Relaxed structures from a DFT study of Ta in place of Li at the 180° domain wall on (11-20) in R3c LiTaO3

They can include metastable forms and reference structures, such as a clean host or a free molecule. Learned potentials proposed many of the starting structures, and made any amorphous part.

The defect with the wall at one place (Li43O132Ta45, charge +4), relaxed in r2SCAN+rVV10:
220
Lattice="9.1771 2.954 0 -9.1771 5.908 0 4.5895 1.4774 28.1555" pbc="T T T"
O -1.543 2.275 0.315
O 3.026 4.887 0.348
O -6.133 5.227 0.316
O -1.562 7.841 0.35
O 3.115 2.052 0.653
O -1.473 5.007 0.653
Ta 1.831 0.623 1.275
Ta -2.756 3.576 1.274
Li 0.218 3.59 1.287
Ta 4.131 3.587 1.262
Li 7.086 3.601 1.306
Li -4.373 6.544 1.288
Ta -0.454 6.539 1.261
Li 2.499 6.552 1.309
O 5.42 4.997 1.924
O 0.832 7.952 1.926
O 5.398 2.292 2.213
O 0.809 5.246 2.214
O 0.814 1.939 2.269
O -3.775 4.892 2.269
O -1.475 3.417 2.844
O -6.063 6.371 2.844
O 3.135 3.783 2.941
O -1.452 6.736 2.943
O 7.7 3.528 3.2
O 3.111 6.482 3.203
Ta -0.501 2.087 3.811
Li 2.495 2.108 3.819
Ta -5.089 5.042 3.811
Ta 1.802 5.01 3.818
Li 4.783 5.036 3.798
Li -2.092 5.06 3.82
Ta -2.782 7.96 3.812
Li 0.199 7.986 3.802
O 0.836 3.508 4.493
O -3.752 6.463 4.492
O 0.817 0.801 4.748
O -3.77 3.755 4.747
O 5.422 3.408 4.843
O 0.834 6.361 4.85
O 3.118 4.907 5.423
O -1.473 7.865 5.424
O -1.447 2.31 5.491
O -6.039 5.266 5.491
O 3.111 2.053 5.759
O -1.477 5.007 5.758
Ta 4.109 3.574 6.322
Ta -0.492 6.535 6.335
Ta 1.786 0.593 6.354
Ta -2.797 3.549 6.352
Li 0.174 3.548 6.359
Li 7.08 3.592 6.372
Li -4.406 6.506 6.359
Li 2.485 6.547 6.353
O 5.439 4.984 7.038
O 0.843 7.942 7.049
O 5.411 2.27 7.325
O 0.814 5.222 7.319
O 0.838 1.925 7.421
O -3.755 4.877 7.415
O -1.472 3.417 7.976
O -6.062 6.385 7.971
O 3.159 3.786 8.053
O -1.439 6.722 8.055
O 7.715 3.523 8.329
O 3.112 6.487 8.307
Ta -0.501 2.107 8.913
Li 2.48 2.115 8.851
Li -2.143 5.04 8.857
Ta 1.831 4.991 8.867
Li 4.8 5.039 8.864
Ta -5.101 5.067 8.9
Ta -2.761 7.941 8.891
Li 0.223 8.014 8.913
O 0.855 3.518 9.615
O -3.746 6.459 9.614
O 5.452 3.42 9.949
O 9.99 3.747 9.917
O 5.377 6.681 9.882
O 0.885 6.386 9.969
O 3.144 4.911 10.533
O -1.433 7.833 10.538
O 7.735 5.265 10.629
O 3.123 8.209 10.613
O 3.126 2.08 10.828
O -1.498 4.98 10.811
Ta -0.465 6.424 11.343
Ta 1.911 0.71 11.437
Ta 4.179 3.623 11.4
Li 2.527 6.526 11.447
Li 0.242 3.52 11.471
Li 7.21 3.546 11.462
Li -4.322 6.461 11.491
Ta 6.359 6.481 11.451
O 5.438 4.973 12.216
O 0.842 7.97 12.3
O 5.424 2.246 12.397
O 0.845 1.916 12.549
O -3.716 4.88 12.525
O 0.809 5.252 12.455
O -1.469 3.468 13.08
O 3.121 3.722 13.119
O -6.02 6.366 13.076
O -1.358 6.81 13.158
O 7.809 3.47 13.44
O 3.119 6.473 13.393
Ta 1.969 4.957 14.004
Li -2.113 5.109 14.046
Li 2.574 2.038 14.054
Ta 6.245 2.139 14.065
Li 4.89 5.099 14.106
Ta 8.704 5.226 14.068
Ta 0.075 7.979 14.068
Ta 4.134 7.976 14.066
O -3.741 6.496 14.742
O 0.823 3.533 14.751
O 9.937 3.633 14.939
O 5.298 3.43 15.008
O 0.772 6.442 14.971
O 5.345 6.73 15.034
O -1.382 7.845 15.512
O 3.042 4.871 15.644
O 7.637 5.193 15.659
O 3.052 8.18 15.669
O 2.937 2.114 15.991
O -1.601 5.088 15.966
Li 1.265 3.503 16.698
Ta 4.198 3.552 16.728
Li 8.136 3.587 16.722
Li -3.467 6.464 16.728
Li 3.551 6.515 16.678
Ta 6.531 6.52 16.671
Ta -0.385 6.425 16.803
Ta 2.005 9.455 16.762
O 0.693 7.998 17.248
O 5.27 5.067 17.262
O 9.818 4.777 17.523
O 5.265 2.232 17.59
O 0.701 5.147 17.593
O 5.254 7.755 17.575
O 2.949 3.721 18.203
O -1.647 6.679 18.183
O 7.564 6.313 18.262
O 2.991 9.29 18.314
O 7.528 3.607 18.549
O 2.946 6.568 18.553
Li 5.902 5.034 19.224
Ta 8.867 5.019 19.245
Li 3.575 2.093 19.279
Ta 6.522 2.152 19.283
Li -1.037 4.988 19.297
Ta 1.98 5.081 19.288
Ta 4.299 7.943 19.286
Li 1.28 7.966 19.262
O 0.678 3.592 19.825
O -3.908 6.539 19.837
O 5.214 3.351 20.102
O 0.625 6.286 20.089
O 9.853 3.699 20.178
O 5.267 6.625 20.198
O 7.558 5.188 20.756
O -1.622 7.794 20.826
O 2.963 8.134 20.765
O 2.974 4.853 20.852
O 2.945 2.131 21.115
O -1.65 5.076 21.122
Li 1.293 3.522 21.796
Ta 4.271 3.537 21.848
Li 8.207 3.559 21.797
Li -3.276 6.471 21.798
Ta -0.315 6.492 21.821
Li 3.613 6.516 21.821
Ta 6.592 6.509 21.816
Ta 1.994 9.477 21.799
O 5.27 5.056 22.414
O 0.672 8.018 22.393
O 5.265 2.203 22.732
O 9.828 4.805 22.671
O 0.675 5.164 22.731
O 5.239 7.753 22.671
O 2.955 3.704 23.317
O -1.631 6.664 23.308
O 7.562 6.315 23.421
O 2.967 9.266 23.409
O 7.544 3.605 23.667
O 2.952 6.559 23.671
Ta 1.979 5.065 24.35
Ta -2.6 8.014 24.345
Li 1.293 7.965 24.336
Ta 4.287 7.984 24.349
Li 3.588 2.075 24.364
Li -0.999 5.04 24.358
Li 5.884 5.008 24.352
Ta 8.88 5.025 24.353
O 0.68 3.586 24.96
O -3.91 6.543 24.956
O 5.243 3.33 25.217
O 0.652 6.287 25.217
O 9.854 3.696 25.317
O 5.263 6.654 25.317
O 2.981 4.822 25.945
O 7.563 5.174 25.892
O -1.607 7.776 25.946
O 2.976 8.131 25.892
O 12.135 5.071 26.236
O 7.547 8.026 26.234
Li 1.292 3.513 26.855
Ta 4.246 3.529 26.898
Li 8.162 3.525 26.875
Li -3.3 6.47 26.852
Ta -0.345 6.482 26.903
Li 3.575 6.48 26.871
Ta 6.546 6.494 26.885
Ta 1.958 9.446 26.889
O 5.263 5.062 27.506
O 0.675 8.014 27.508
O 5.353 2.228 27.811
O 9.922 4.839 27.845
O 0.765 5.181 27.81
O 5.335 7.795 27.845

The defect with the wall at one place (Li43O132Ta45, charge +4), relaxed in r2SCAN+rVV10:
220
Lattice="9.1771 2.954 0 -9.1771 5.908 0 4.5895 1.4774 28.1555" pbc="T T T"
O -1.549 2.274 0.316
O 3.021 4.885 0.346
O -6.139 5.226 0.317
O -1.567 7.839 0.349
O 3.113 2.051 0.654
O -1.475 5.006 0.653
Ta 1.827 0.623 1.276
Ta -2.759 3.576 1.276
Li 0.213 3.59 1.288
Ta 4.127 3.586 1.265
Li 7.084 3.6 1.31
Li -4.379 6.545 1.291
Ta -0.458 6.539 1.264
Li 2.496 6.552 1.311
O 5.417 4.997 1.924
O 0.828 7.951 1.926
O 5.398 2.292 2.212
O 0.81 5.246 2.214
O 0.815 1.94 2.269
O -3.775 4.893 2.269
O -1.476 3.414 2.843
O -6.064 6.368 2.843
O 3.134 3.78 2.942
O -1.453 6.732 2.943
O 7.702 3.523 3.2
O 3.113 6.478 3.203
Ta -0.501 2.084 3.812
Li 2.493 2.103 3.82
Ta -5.089 5.039 3.812
Ta 1.801 5.008 3.819
Li 4.784 5.036 3.8
Li -2.094 5.056 3.822
Ta -2.783 7.959 3.813
Li 0.199 7.985 3.804
O 0.837 3.506 4.493
O -3.752 6.461 4.492
O 0.822 0.799 4.747
O -3.765 3.753 4.746
O 5.425 3.406 4.842
O 0.837 6.359 4.85
O 3.12 4.902 5.423
O -1.471 7.858 5.425
O -1.444 2.304 5.49
O -6.035 5.26 5.49
O 3.118 2.048 5.757
O -1.47 5.001 5.757
Ta 4.112 3.571 6.322
Ta -0.487 6.53 6.336
Ta 1.79 0.591 6.355
Ta -2.793 3.546 6.353
Li 0.177 3.542 6.363
Li 7.085 3.589 6.373
Li -4.406 6.5 6.361
Li 2.49 6.543 6.359
O 5.445 4.979 7.037
O 0.849 7.937 7.047
O 5.417 2.264 7.324
O 0.821 5.218 7.323
O 0.848 1.92 7.418
O -3.746 4.873 7.411
O -1.463 3.408 7.972
O -6.051 6.376 7.967
O 3.167 3.778 8.054
O -1.428 6.714 8.059
O 7.724 3.512 8.328
O 3.122 6.477 8.308
Li 2.489 2.105 8.849
Ta -0.496 2.098 8.916
Li -2.135 5.028 8.862
Ta 1.839 4.982 8.87
Li 4.815 5.036 8.864
Ta -5.094 5.058 8.903
Ta -2.754 7.932 8.886
Li 0.239 8.007 8.909
O 0.864 3.509 9.614
O -3.736 6.452 9.614
O 5.466 3.412 9.949
O 10.003 3.733 9.908
O 5.395 6.674 9.874
O 0.896 6.377 9.977
O 3.154 4.899 10.539
O -1.427 7.825 10.548
O 7.748 5.256 10.623
O 3.133 8.194 10.605
O 3.148 2.068 10.822
O -1.476 4.975 10.815
Ta -0.455 6.427 11.345
Ta 1.92 0.711 11.433
Ta 4.197 3.615 11.398
Li 0.221 3.498 11.468
Li 7.221 3.549 11.463
Li -4.327 6.449 11.494
Li 2.551 6.523 11.451
Ta 6.364 6.485 11.456
O 5.455 4.963 12.214
O 0.861 7.956 12.306
O 5.44 2.236 12.401
O 0.873 1.912 12.533
O -3.699 4.879 12.508
O 0.833 5.231 12.459
O -1.441 3.449 13.063
O 3.151 3.691 13.13
O -5.994 6.34 13.058
O -1.323 6.794 13.183
O 7.843 3.454 13.448
O 3.145 6.443 13.393
Ta 1.965 4.907 13.984
Li 2.573 1.994 14.056
Ta 6.267 2.094 14.058
Li -2.116 5.051 14.078
Li 4.912 5.076 14.128
Ta 8.697 5.193 14.069
Ta 4.123 7.948 14.07
Ta 0.121 7.965 14.085
O -3.729 6.474 14.741
O 0.855 3.501 14.755
O 10.014 3.634 14.906
O 5.421 3.421 15.05
O 0.856 6.449 14.979
O 5.451 6.742 14.975
O -1.337 7.843 15.531
O 3.113 4.893 15.624
O 7.703 5.241 15.671
O 3.115 8.211 15.675
O 3.09 2.051 15.962
O -1.461 5.03 15.961
Li 7.104 3.605 16.633
Li -4.314 6.533 16.646
Li 2.591 6.532 16.638
Li 0.22 3.562 16.659
Ta 4.108 3.572 16.712
Ta 6.421 6.571 16.684
Ta 11.098 3.603 16.772
Ta -0.457 6.449 16.815
O 5.401 5.014 17.24
O 0.824 7.952 17.226
O 9.88 4.851 17.544
O 5.328 2.286 17.566
O 0.77 5.218 17.552
O 5.295 7.829 17.584
O 7.646 6.341 18.193
O 3.045 9.312 18.249
O 3.027 3.733 18.259
O -1.582 6.666 18.271
O 7.527 3.6 18.55
O 2.94 6.567 18.566
Li 5.853 5.009 19.241
Ta 8.819 5 19.236
Li 3.563 2.083 19.297
Ta 6.487 2.129 19.281
Li -1.055 4.973 19.319
Ta 1.949 5.054 19.297
Ta 4.259 7.929 19.283
Li 1.255 7.951 19.274
O 0.667 3.596 19.813
O -3.932 6.547 19.835
O 5.214 3.351 20.121
O 0.626 6.285 20.107
O 9.852 3.703 20.162
O 5.267 6.63 20.18
O 7.544 5.206 20.743
O -1.639 7.801 20.837
O 2.952 8.154 20.753
O 2.96 4.861 20.863
O 2.932 2.142 21.119
O -1.663 5.084 21.128
Li 1.268 3.537 21.796
Li 8.174 3.562 21.798
Ta 11.149 3.588 21.802
Li -3.296 6.486 21.796
Ta -0.332 6.508 21.822
Li 3.581 6.522 21.825
Ta 6.571 6.526 21.823
Ta 4.256 3.546 21.854
O 5.26 5.066 22.415
O 0.662 8.029 22.394
O 5.249 2.211 22.742
O 9.811 4.816 22.665
O 0.657 5.175 22.74
O 5.222 7.76 22.664
O 2.942 3.707 23.324
O -1.644 6.667 23.317
O 7.551 6.319 23.418
O 2.955 9.27 23.403
O 7.533 3.61 23.668
O 2.941 6.564 23.672
Ta 1.966 5.069 24.35
Ta -2.61 8.018 24.348
Li 1.285 7.969 24.335
Li 3.582 2.079 24.364
Li -1.002 5.046 24.355
Li 5.875 5.011 24.354
Ta 8.867 5.028 24.359
Ta 4.273 7.989 24.353
O 0.667 3.59 24.962
O -3.922 6.546 24.958
O 5.234 3.337 25.219
O 0.644 6.294 25.22
O 9.848 3.7 25.314
O 5.257 6.66 25.314
O 2.969 4.824 25.947
O 7.554 5.176 25.89
O 2.967 8.133 25.89
O -1.618 7.779 25.95
O 12.129 5.072 26.236
O 7.542 8.027 26.233
Li 1.288 3.518 26.856
Ta 4.238 3.532 26.899
Li 8.152 3.526 26.877
Li -3.305 6.475 26.853
Ta -0.351 6.484 26.905
Li 3.565 6.48 26.872
Ta 6.538 6.5 26.887
Ta 1.95 9.451 26.893
O 5.256 5.066 27.505
O 0.668 8.018 27.508
O 5.348 2.232 27.813
O 9.917 4.841 27.843
O 0.76 5.184 27.812
O 5.33 7.798 27.844
